Relaxed structures from a DFT study of Ni substituting for Si at the Σ5 (210)[001] symmetric tilt grain boundary in fluorite NiSi2

They can include metastable forms and reference structures, such as a clean host or a free molecule. Learned potentials proposed many of the starting structures, and made any amorphous part.

A periodic cell (85 Ni and 167 Si atoms), relaxed in r2SCAN with the first 42 atoms held:
252
Lattice="10.7722 0 0 5.3861 12.0437 0 0 0 25.7388" pbc="T T T"
Si 12.147 4.046 0.102
Si 4.014 4.057 0.12
Ni 2.696 5.966 0.09
Si 9.455 10.068 0.102
Si 12.093 10.079 0.12
Ni 10.775 11.988 0.09
Si 9.263 4.115 0.163
Si 6.57 10.136 0.163
Si 6.797 3.93 0.279
Si 14.876 9.952 0.279
Ni 10.621 0.058 0.409
Ni 7.928 6.08 0.409
Si 1.195 1.73 1.262
Si 4.316 1.717 1.298
Si 9.155 1.817 1.287
Si 12.395 7.739 1.298
Si 6.462 7.84 1.287
Si 9.274 7.751 1.262
Ni 6.696 1.787 1.36
Ni 4.003 7.809 1.36
Ni 10.716 3.628 1.915
Ni 8.023 9.65 1.915
Ni 5.268 3.761 1.99
Ni 13.347 9.783 1.99
Si 3.988 5.501 23.761
Si 6.817 5.533 23.784
Si 9.336 5.643 23.813
Si 12.13 5.596 23.805
Si 12.068 11.523 23.761
Si 9.437 11.618 23.805
Si 14.896 11.555 23.784
Si 6.643 11.665 23.813
Ni 5.478 3.757 24.126
Ni 10.667 3.772 24.136
Ni 7.974 9.794 24.136
Ni 13.557 9.779 24.126
Si 9.615 1.795 24.716
Si 6.922 7.817 24.716
Si 6.573 1.77 24.83
Si 3.88 7.792 24.83
Si 2.765 2.062 25.245
Si 10.844 8.084 25.245
Si 12.142 5.444 2.308
Si 3.988 5.644 2.294
Si 9.448 11.465 2.309
Si 12.066 11.664 2.292
Si 6.722 5.474 2.424
Si 9.374 5.473 2.36
Si 6.684 11.498 2.354
Si 14.803 11.495 2.424
Ni 2.705 1.212 3.017
Ni 10.784 7.23 3.015
Ni 8.155 1.226 3.207
Ni 5.466 7.244 3.227
Si 6.717 2.996 3.6
Si 12.119 3.016 3.645
Si 9.428 9.031 3.646
Si 14.799 9.018 3.594
Si 4.012 3.033 3.699
Si 9.457 3.021 3.736
Si 6.773 9.039 3.742
Si 12.094 9.049 3.695
Ni 10.742 10.887 4.148
Ni 8.104 4.842 4.2
Ni 2.659 4.873 4.151
Ni 5.421 10.867 4.197
Si 1.397 0.592 4.843
Si 4.034 0.609 4.832
Si 9.474 6.605 4.838
Si 12.106 6.636 4.841
Si 6.728 0.591 4.855
Si 9.478 0.595 4.878
Si 4.043 6.602 4.878
Si 6.781 6.605 4.911
Ni 5.38 2.383 5.496
Ni 10.847 2.391 5.499
Ni 8.169 8.402 5.51
Ni 13.467 8.409 5.487
Si 4.037 4.224 5.992
Si 6.749 4.187 6.001
Si 9.456 4.207 6.013
Si 12.16 4.23 6.012
Si 6.788 10.228 5.998
Si 9.477 10.246 6.015
Si 12.117 10.244 5.993
Si 14.836 10.213 5.985
Ni 8.123 12.019 6.647
Ni 13.476 12.011 6.618
Ni 5.398 5.966 6.679
Ni 10.797 5.997 6.652
Si 9.458 1.744 7.238
Si 1.411 1.774 7.256
Si 4.082 1.769 7.316
Si 6.742 1.754 7.29
Si 6.774 7.747 7.252
Si 4.054 7.771 7.27
Si 9.468 7.784 7.295
Si 12.148 7.798 7.301
Ni 5.453 9.588 7.74
Ni 2.733 3.611 7.784
Ni 8.112 3.569 7.763
Ni 10.816 9.631 7.808
Si 9.45 5.362 8.438
Si 6.8 11.376 8.438
Si 14.874 11.383 8.356
Si 6.732 5.318 8.486
Si 4.082 5.361 8.518
Si 12.134 5.385 8.453
Si 9.457 11.403 8.454
Si 12.193 11.4 8.455
Ni 10.833 1.109 9.009
Ni 5.43 1.113 9.129
Ni 8.078 7.11 9.065
Ni 13.481 7.151 9.09
Si 9.466 2.918 9.544
Si 1.361 2.972 9.561
Si 4.098 8.944 9.571
Si 6.777 8.954 9.556
Si 9.431 8.966 9.572
Si 4.049 2.975 9.662
Si 6.78 2.957 9.664
Si 12.174 9.042 9.701
Ni 13.65 10.783 10.112
Ni 10.78 4.742 10.238
Ni 5.412 4.731 10.291
Ni 8.137 10.768 10.27
Si 1.299 0.486 10.917
Si 4.093 0.532 10.923
Si 9.555 0.46 10.876
Si 9.367 6.518 10.923
Si 12.167 6.538 10.902
Si 6.761 0.341 10.983
Si 6.799 6.425 10.972
Si 4.024 6.479 10.976
Ni 8.187 2.226 11.283
Ni 2.604 2.271 11.28
Ni 5.436 8.334 11.27
Ni 10.704 8.273 11.277
Si 9.258 4.21 11.853
Si 6.624 10.217 11.892
Si 12.286 4.27 11.967
Ni 12.215 10.203 11.96
Si 9.744 10.292 11.998
Si 14.666 10.235 12.136
Si 5.283 3.965 12.399
Si 4.073 1.943 13.016
Si 6.696 1.986 12.977
Ni 13.422 6.173 12.967
Si 6.855 7.922 13.043
Si 12.154 8.113 13.032
Ni 5.419 0.057 13.097
Si 9.585 1.869 13.059
Si 1.224 2.079 13.134
Si 4.034 8.022 13.093
Ni 5.378 11.85 13.1
Ni 8.205 5.979 13.151
Si 9.34 8.117 13.163
Si 6.891 4.292 14.129
Si 9.643 4.21 14.165
Si 3.718 4.322 14.169
Ni 12.153 4.259 14.225
Si 6.896 10.19 14.231
Si 11.834 10.274 14.214
Ni 9.383 10.236 14.251
Ni 2.748 2.223 14.842
Ni 8.134 2.396 14.781
Ni 5.493 8.302 14.835
Ni 10.817 8.257 14.9
Si 9.436 0.37 15.117
Si 4.079 0.368 15.172
Si 1.258 0.499 15.235
Si 6.715 0.576 15.201
Si 12.152 6.425 15.167
Si 4.029 6.577 15.233
Si 6.792 6.511 15.257
Si 9.394 6.54 15.281
Ni 5.362 4.753 15.894
Ni 13.352 10.834 15.936
Ni 10.68 4.787 16.077
Ni 7.977 10.84 16.106
Si 14.796 9.063 16.433
Si 4.027 2.954 16.549
Si 6.73 2.976 16.516
Si 12.105 3.007 16.464
Si 9.399 9.05 16.491
Si 9.384 2.972 16.595
Si 6.686 9.014 16.619
Si 12.12 8.999 16.567
Ni 5.395 1.144 17.031
Ni 10.71 1.154 17.039
Ni 13.478 7.165 17.024
Ni 8.045 7.175 17.091
Si 4.034 5.397 17.699
Si 6.674 5.408 17.711
Si 12.102 5.43 17.737
Si 12.094 11.421 17.732
Si 14.738 11.427 17.674
Si 9.388 5.422 17.779
Si 6.664 11.463 17.776
Si 9.41 11.45 17.752
Ni 2.675 3.626 18.351
Ni 8.01 3.627 18.371
Ni 10.745 9.639 18.378
Ni 5.31 9.655 18.372
Si 1.309 1.815 18.844
Si 3.992 7.826 18.843
Si 4.033 1.8 18.858
Si 6.692 1.785 18.869
Si 9.386 1.796 18.863
Si 6.684 7.831 18.882
Si 9.398 7.833 18.878
Si 12.119 7.816 18.859
Ni 8.045 0.021 19.523
Ni 2.679 0.051 19.547
Ni 5.342 6.042 19.508
Ni 10.767 6.063 19.55
Si 6.692 4.26 20.134
Si 9.401 4.274 20.115
Si 12.108 4.258 20.149
Si 6.702 10.3 20.113
Si 14.77 10.28 20.134
Si 4 4.241 20.154
Si 9.401 10.281 20.159
Si 12.084 10.265 20.158
Ni 5.362 2.417 20.641
Ni 10.736 2.438 20.619
Ni 13.441 8.437 20.642
Ni 8.032 8.46 20.634
Si 6.717 0.641 21.315
Si 1.34 0.694 21.337
Si 9.392 0.652 21.298
Si 4.022 6.662 21.304
Si 6.691 6.672 21.296
Si 9.419 6.715 21.335
Si 3.996 0.671 21.366
Si 12.079 6.689 21.367
Ni 8.065 4.919 21.899
Ni 5.374 10.941 21.903
Ni 2.673 4.896 21.953
Ni 10.748 10.922 21.952
Si 6.737 3.051 22.424
Si 9.392 3.093 22.408
Si 6.694 9.116 22.414
Si 14.815 9.074 22.421
Si 4.037 3.049 22.512
Si 12.071 3.081 22.503
Si 9.377 9.104 22.506
Si 12.116 9.07 22.51
Ni 2.651 1.309 23.136
Ni 8.067 1.268 23.114
Ni 5.371 7.287 23.112
Ni 10.73 7.331 23.135

A periodic cell (84 Ni and 168 Si atoms), relaxed in r2SCAN with the first 42 atoms held:
252
Lattice="10.7722 0 0 5.3861 12.0437 0 0 0 25.7388" pbc="T T T"
Si 12.147 4.046 0.102
Si 4.014 4.057 0.12
Ni 2.696 5.966 0.09
Si 9.455 10.068 0.102
Si 12.093 10.079 0.12
Ni 10.775 11.988 0.09
Si 9.263 4.115 0.163
Si 6.57 10.136 0.163
Si 6.797 3.93 0.279
Si 14.876 9.952 0.279
Ni 10.621 0.058 0.409
Ni 7.928 6.08 0.409
Si 1.195 1.73 1.262
Si 4.316 1.717 1.298
Si 9.155 1.817 1.287
Si 12.395 7.739 1.298
Si 6.462 7.84 1.287
Si 9.274 7.751 1.262
Ni 6.696 1.787 1.36
Ni 4.003 7.809 1.36
Ni 10.716 3.628 1.915
Ni 8.023 9.65 1.915
Ni 5.268 3.761 1.99
Ni 13.347 9.783 1.99
Si 3.988 5.501 23.761
Si 6.817 5.533 23.784
Si 9.336 5.643 23.813
Si 12.13 5.596 23.805
Si 12.068 11.523 23.761
Si 9.437 11.618 23.805
Si 14.896 11.555 23.784
Si 6.643 11.665 23.813
Ni 5.478 3.757 24.126
Ni 10.667 3.772 24.136
Ni 7.974 9.794 24.136
Ni 13.557 9.779 24.126
Si 9.615 1.795 24.716
Si 6.922 7.817 24.716
Si 6.573 1.77 24.83
Si 3.88 7.792 24.83
Si 2.765 2.062 25.245
Si 10.844 8.084 25.245
Si 12.139 5.446 2.309
Si 3.987 5.643 2.292
Si 9.444 11.468 2.303
Si 12.063 11.664 2.287
Si 6.721 5.474 2.422
Si 9.371 5.473 2.356
Si 6.68 11.497 2.356
Si 14.798 11.497 2.421
Ni 2.7 1.213 3.012
Ni 10.775 7.233 3.014
Ni 8.152 1.224 3.214
Ni 5.465 7.242 3.223
Si 6.715 2.999 3.595
Si 12.117 3.016 3.645
Si 14.798 9.017 3.589
Si 4.007 3.036 3.691
Si 9.453 3.022 3.733
Si 6.764 9.041 3.74
Si 9.418 9.033 3.65
Si 12.085 9.052 3.684
Ni 10.734 10.894 4.14
Ni 8.103 4.844 4.196
Ni 2.66 4.875 4.152
Ni 5.412 10.867 4.194
Si 1.386 0.593 4.833
Si 4.024 0.615 4.828
Si 9.46 6.613 4.837
Si 12.098 6.632 4.827
Si 6.722 0.593 4.86
Si 9.47 0.591 4.889
Si 4.045 6.605 4.876
Si 6.777 6.605 4.907
Ni 5.374 2.394 5.482
Ni 10.84 2.392 5.496
Ni 8.145 8.408 5.519
Ni 13.458 8.407 5.471
Si 4.034 4.23 5.995
Si 6.746 4.194 5.994
Si 9.452 4.208 6.007
Si 12.151 4.232 6.005
Si 6.759 10.23 6.006
Si 12.11 10.247 5.968
Si 14.821 10.213 5.979
Si 9.462 10.253 5.999
Ni 10.787 5.997 6.645
Ni 8.103 12.02 6.641
Ni 13.466 12.004 6.645
Ni 5.406 5.975 6.685
Si 9.448 1.752 7.235
Si 1.387 1.772 7.261
Si 4.06 1.781 7.285
Si 6.734 1.773 7.265
Si 4.046 7.771 7.255
Si 6.766 7.764 7.275
Si 9.459 7.784 7.289
Si 12.145 7.781 7.259
Ni 2.715 3.61 7.781
Ni 8.107 3.58 7.76
Ni 5.402 9.6 7.761
Ni 10.808 9.63 7.776
Si 9.449 5.374 8.439
Si 12.13 5.386 8.443
Si 6.763 11.385 8.421
Si 9.439 11.402 8.429
Si 14.823 11.379 8.412
Si 6.746 5.343 8.489
Si 4.084 5.357 8.511
Si 12.165 11.398 8.453
Ni 10.792 1.114 9.026
Ni 5.406 1.13 9.08
Ni 8.109 7.133 9.099
Ni 13.489 7.142 9.072
Si 9.464 2.96 9.541
Si 1.345 2.985 9.566
Si 6.773 2.98 9.64
Si 6.751 8.943 9.553
Si 4.072 8.951 9.591
Si 9.452 8.984 9.578
Si 12.172 8.988 9.557
Si 4.04 2.988 9.653
Ni 10.787 4.788 10.249
Ni 8.096 10.755 10.228
Ni 13.536 10.763 10.247
Ni 5.42 4.74 10.288
Si 1.283 0.488 10.908
Si 4.059 0.538 10.866
Si 6.745 0.525 10.868
Si 9.526 0.472 10.887
Si 12.193 6.549 10.917
Si 6.806 6.439 10.983
Si 4.031 6.474 10.981
Si 9.414 6.579 10.963
Ni 2.601 2.262 11.269
Ni 8.19 2.263 11.277
Ni 5.42 8.35 11.294
Ni 10.823 8.412 11.306
Si 9.273 4.225 11.856
Si 6.634 10.241 11.9
Si 12.259 4.239 11.976
Si 12.16 10.249 11.975
Si 9.491 10.28 11.999
Si 14.851 10.25 12.137
Si 5.298 3.959 12.396
Ni 13.453 6.037 12.931
Ni 10.797 12.035 12.852
Si 4.086 1.934 13.002
Si 6.696 1.966 12.998
Si 6.887 7.919 13.04
Si 9.585 1.902 13.06
Si 1.25 2.062 13.146
Ni 8.257 5.961 13.148
Si 3.956 8.042 13.116
Si 12.239 7.996 13.113
Si 9.351 8.102 13.155
Ni 5.423 11.911 13.163
Si 6.903 4.3 14.122
Si 9.684 4.198 14.165
Si 3.741 4.287 14.187
Si 6.916 10.202 14.231
Ni 12.16 4.213 14.25
Ni 9.445 10.256 14.261
Si 11.828 10.296 14.327
Ni 8.139 2.405 14.791
Ni 5.504 8.305 14.82
Ni 2.786 2.203 14.85
Ni 10.849 8.247 14.881
Si 9.457 0.4 15.149
Si 4.106 0.354 15.186
Si 6.741 0.597 15.233
Si 12.176 6.376 15.188
Si 6.807 6.514 15.244
Si 4.043 6.575 15.229
Si 1.286 0.493 15.257
Si 9.411 6.535 15.288
Ni 5.373 4.761 15.894
Ni 13.371 10.842 15.947
Ni 10.688 4.783 16.091
Ni 8.002 10.821 16.108
Si 14.812 9.061 16.43
Si 1.354 3.001 16.466
Si 6.741 2.992 16.53
Si 9.425 9.037 16.494
Si 4.04 2.965 16.563
Si 9.397 2.967 16.604
Si 6.694 9.008 16.617
Si 12.141 8.988 16.593
Ni 5.408 1.154 17.04
Ni 13.493 7.159 17.03
Ni 10.733 1.157 17.054
Ni 8.06 7.172 17.086
Si 4.049 5.397 17.706
Si 6.689 5.409 17.713
Si 12.105 11.424 17.747
Si 14.756 11.432 17.685
Si 9.395 5.419 17.789
Si 12.113 5.427 17.751
Si 9.426 11.45 17.759
Si 6.682 11.456 17.776
Ni 2.686 3.628 18.358
Ni 8.022 3.624 18.38
Ni 10.757 9.633 18.384
Ni 5.319 9.654 18.372
Si 4.005 7.824 18.849
Si 1.323 1.816 18.855
Si 4.041 1.8 18.867
Si 6.704 1.787 18.88
Si 9.4 1.796 18.873
Si 6.697 7.831 18.88
Si 9.404 7.832 18.883
Si 12.131 7.809 18.871
Ni 2.69 0.047 19.548
Ni 8.056 0.021 19.528
Ni 5.358 6.041 19.51
Ni 10.774 6.064 19.555
Si 6.7 4.259 20.14
Si 9.41 4.273 20.123
Si 6.709 10.3 20.116
Si 14.781 10.278 20.138
Si 4.011 4.244 20.159
Si 12.114 4.256 20.153
Si 9.409 10.277 20.16
Si 12.094 10.264 20.165
Ni 5.368 2.416 20.646
Ni 10.744 2.438 20.627
Ni 13.45 8.436 20.646
Ni 8.037 8.46 20.636
Si 6.722 0.64 21.319
Si 1.346 0.692 21.338
Si 9.398 0.653 21.304
Si 4.03 6.661 21.305
Si 6.698 6.672 21.3
Si 9.423 6.715 21.339
Si 4.002 0.67 21.37
Si 12.085 6.691 21.372
Ni 8.07 4.919 21.903
Ni 5.379 10.942 21.905
Ni 2.677 4.897 21.952
Ni 10.753 10.921 21.952
Si 6.741 3.053 22.428
Si 9.395 3.091 22.411
Si 6.697 9.115 22.415
Si 14.82 9.075 22.425
Si 4.039 3.049 22.514
Si 12.076 3.081 22.507
Si 9.381 9.103 22.508
Si 12.12 9.069 22.511
Ni 2.654 1.308 23.137
Ni 8.068 1.268 23.117
Ni 5.373 7.286 23.113
Ni 10.732 7.331 23.136

A periodic cell (85 Ni and 167 Si atoms), relaxed in r2SCAN with the first 42 atoms held:
252
Lattice="10.7722 0 0 5.3861 12.0437 0 0 0 25.7388" pbc="T T T"
Si 12.147 4.046 0.102
Si 4.014 4.057 0.12
Ni 2.696 5.966 0.09
Si 9.455 10.068 0.102
Si 12.093 10.079 0.12
Ni 10.775 11.988 0.09
Si 9.263 4.115 0.163
Si 6.57 10.136 0.163
Si 6.797 3.93 0.279
Si 14.876 9.952 0.279
Ni 10.621 0.058 0.409
Ni 7.928 6.08 0.409
Si 1.195 1.73 1.262
Si 4.316 1.717 1.298
Si 9.155 1.817 1.287
Si 12.395 7.739 1.298
Si 6.462 7.84 1.287
Si 9.274 7.751 1.262
Ni 6.696 1.787 1.36
Ni 4.003 7.809 1.36
Ni 10.716 3.628 1.915
Ni 8.023 9.65 1.915
Ni 5.268 3.761 1.99
Ni 13.347 9.783 1.99
Si 3.988 5.501 23.761
Si 6.817 5.533 23.784
Si 9.336 5.643 23.813
Si 12.13 5.596 23.805
Si 12.068 11.523 23.761
Si 9.437 11.618 23.805
Si 14.896 11.555 23.784
Si 6.643 11.665 23.813
Ni 5.478 3.757 24.126
Ni 10.667 3.772 24.136
Ni 7.974 9.794 24.136
Ni 13.557 9.779 24.126
Si 9.615 1.795 24.716
Si 6.922 7.817 24.716
Si 6.573 1.77 24.83
Si 3.88 7.792 24.83
Si 2.765 2.062 25.245
Si 10.844 8.084 25.245
Si 12.138 5.446 2.296
Si 3.986 5.644 2.281
Si 9.443 11.467 2.309
Si 12.066 11.665 2.299
Si 6.72 5.474 2.426
Si 9.374 5.472 2.36
Si 6.679 11.496 2.37
Si 14.805 11.493 2.426
Ni 2.696 1.208 3.021
Ni 10.778 7.229 3.015
Ni 8.164 1.216 3.219
Ni 5.459 7.245 3.22
Si 6.728 2.993 3.587
Si 9.422 9.033 3.647
Si 14.792 9.018 3.602
Si 4.008 3.026 3.686
Si 9.461 3.016 3.749
Si 12.11 3.009 3.661
Si 6.761 9.044 3.74
Si 12.084 9.049 3.693
Ni 2.658 4.875 4.117
Ni 10.73 10.89 4.145
Ni 8.106 4.842 4.196
Ni 5.409 10.865 4.207
Si 4.019 0.614 4.844
Si 9.468 6.607 4.844
Si 12.1 6.62 4.838
Si 1.379 0.605 4.87
Si 6.731 0.575 4.866
Si 9.465 0.585 4.918
Si 4.034 6.607 4.87
Si 6.786 6.612 4.893
Ni 5.401 2.378 5.459
Ni 10.836 2.382 5.526
Ni 8.152 8.414 5.501
Ni 13.447 8.399 5.485
Si 4.069 4.238 5.931
Si 6.753 4.185 5.996
Si 9.458 4.2 6.019
Si 12.163 4.224 6.003
Si 6.758 10.234 6.017
Si 12.094 10.229 5.99
Si 14.805 10.211 5.993
Si 9.448 10.261 6.006
Ni 5.417 5.982 6.65
Ni 10.792 5.981 6.651
Ni 8.089 12.035 6.654
Ni 13.443 11.984 6.664
Si 6.744 7.776 7.237
Si 9.44 1.729 7.274
Si 4.075 1.775 7.277
Si 6.737 1.765 7.276
Si 4.034 7.759 7.273
Si 9.453 7.771 7.277
Si 12.128 7.761 7.301
Si 1.368 1.852 7.416
Ni 2.829 3.648 7.664
Ni 5.389 9.587 7.744
Ni 8.115 3.577 7.763
Ni 10.776 9.618 7.776
Si 9.43 5.387 8.437
Si 6.744 11.389 8.421
Si 9.428 11.416 8.439
Si 6.734 5.328 8.465
Si 12.112 5.25 8.503
Si 4.091 5.362 8.478
Si 14.771 11.316 8.464
Si 12.142 11.365 8.498
Ni 8.051 7.16 9.036
Ni 10.7 1 9.056
Ni 5.407 1.128 9.077
Ni 13.47 7.128 9.073
Si 9.595 2.956 9.543
Ni 12.079 3.071 9.503
Si 6.738 8.982 9.536
Si 6.786 2.941 9.631
Si 3.913 2.991 9.607
Si 4.063 8.951 9.631
Si 9.401 9.006 9.565
Si 12.1 8.972 9.637
Ni 8.079 10.801 10.244
Ni 5.412 4.705 10.254
Ni 10.649 4.904 10.309
Ni 13.472 10.709 10.273
Si 1.267 0.559 10.838
Si 6.738 0.439 10.92
Si 4.129 0.512 10.898
Si 4.018 6.443 10.915
Si 6.793 6.401 10.949
Si 12.144 6.567 10.881
Si 9.496 0.344 10.964
Si 9.281 6.574 10.95
Ni 2.671 2.198 11.329
Ni 8.207 2.253 11.25
Ni 5.481 8.283 11.264
Ni 10.664 8.319 11.271
Si 12.232 4.188 11.807
Si 6.504 10.302 11.83
Si 9.158 4.25 11.854
Si 9.572 10.29 11.961
Si 5.251 3.919 12.343
Si 13.366 9.963 12.375
Ni 13.439 6.039 12.893
Ni 5.426 0.035 12.996
Si 4.089 1.909 13.027
Si 9.573 1.905 13.028
Si 6.708 1.978 12.953
Si 3.99 7.974 12.961
Si 6.865 7.952 13.034
Si 12.138 7.961 12.991
Si 1.29 2.058 13.136
Si 9.334 8.106 13.148
Ni 8.169 5.966 13.282
Ni 5.496 11.995 13.283
Si 9.665 4.197 14.149
Ni 12.126 4.21 14.146
Si 3.738 4.295 14.149
Si 6.834 4.281 14.119
Si 6.983 10.226 14.141
Si 14.935 10.307 14.13
Ni 9.451 10.247 14.225
Si 11.84 10.297 14.182
Ni 8.118 2.393 14.777
Ni 5.413 8.413 14.783
Ni 2.799 2.253 14.865
Ni 10.872 8.259 14.855
Si 12.168 6.373 15.117
Si 4.088 0.37 15.167
Si 9.457 0.544 15.228
Si 6.708 0.568 15.17
Si 4.005 6.587 15.168
Si 6.766 6.57 15.227
Si 1.342 0.545 15.289
Si 9.417 6.555 15.288
Ni 5.359 4.808 15.881
Ni 13.442 10.825 15.891
Ni 10.704 4.788 16.065
Ni 7.992 10.816 16.08
Si 1.353 3.014 16.46
Si 6.723 3.01 16.509
Si 9.433 9.039 16.464
Si 14.803 9.029 16.518
Si 4.057 2.989 16.564
Si 9.391 2.998 16.594
Si 6.693 9.016 16.599
Si 12.13 9.004 16.559
Ni 5.412 1.149 17.008
Ni 13.484 7.166 16.997
Ni 10.735 1.172 17.064
Ni 8.048 7.193 17.067
Si 4.042 5.41 17.699
Si 6.684 5.427 17.698
Si 12.113 5.431 17.731
Si 12.123 11.432 17.702
Si 14.765 11.447 17.704
Si 9.419 11.455 17.738
Si 9.39 5.434 17.757
Si 6.687 11.457 17.768
Ni 2.69 3.632 18.354
Ni 8.012 3.637 18.36
Ni 5.318 9.654 18.37
Ni 10.771 9.656 18.353
Si 12.124 7.819 18.848
Si 1.326 1.829 18.861
Si 4.047 1.8 18.853
Si 6.697 1.794 18.863
Si 9.393 1.817 18.874
Si 3.999 7.812 18.86
Si 6.702 7.836 18.876
Si 9.407 7.851 18.862
Ni 8.052 0.026 19.509
Ni 2.687 0.052 19.536
Ni 5.357 6.047 19.505
Ni 10.767 6.072 19.532
Si 6.699 4.264 20.133
Si 9.402 4.284 20.111
Si 12.112 4.266 20.145
Si 6.71 10.305 20.115
Si 9.419 10.288 20.146
Si 14.776 10.284 20.137
Si 4.012 4.248 20.157
Si 12.091 10.271 20.157
Ni 5.368 2.418 20.637
Ni 10.739 2.449 20.625
Ni 13.444 8.437 20.636
Ni 8.048 8.47 20.625
Si 6.723 0.642 21.308
Si 1.344 0.698 21.332
Si 9.395 0.658 21.296
Si 4.029 6.663 21.308
Si 6.701 6.68 21.294
Si 9.424 6.719 21.33
Si 4.001 0.672 21.364
Si 12.078 6.692 21.363
Ni 2.673 4.901 21.949
Ni 8.068 4.924 21.897
Ni 5.375 10.945 21.9
Ni 10.753 10.924 21.949
Si 6.74 3.055 22.423
Si 9.393 3.098 22.41
Si 6.701 9.119 22.41
Si 14.817 9.075 22.422
Si 4.04 3.05 22.508
Si 12.074 3.084 22.505
Si 9.381 9.106 22.506
Si 12.118 9.072 22.508
Ni 2.653 1.309 23.133
Ni 8.068 1.268 23.111
Ni 5.375 7.29 23.11
Ni 10.731 7.331 23.133
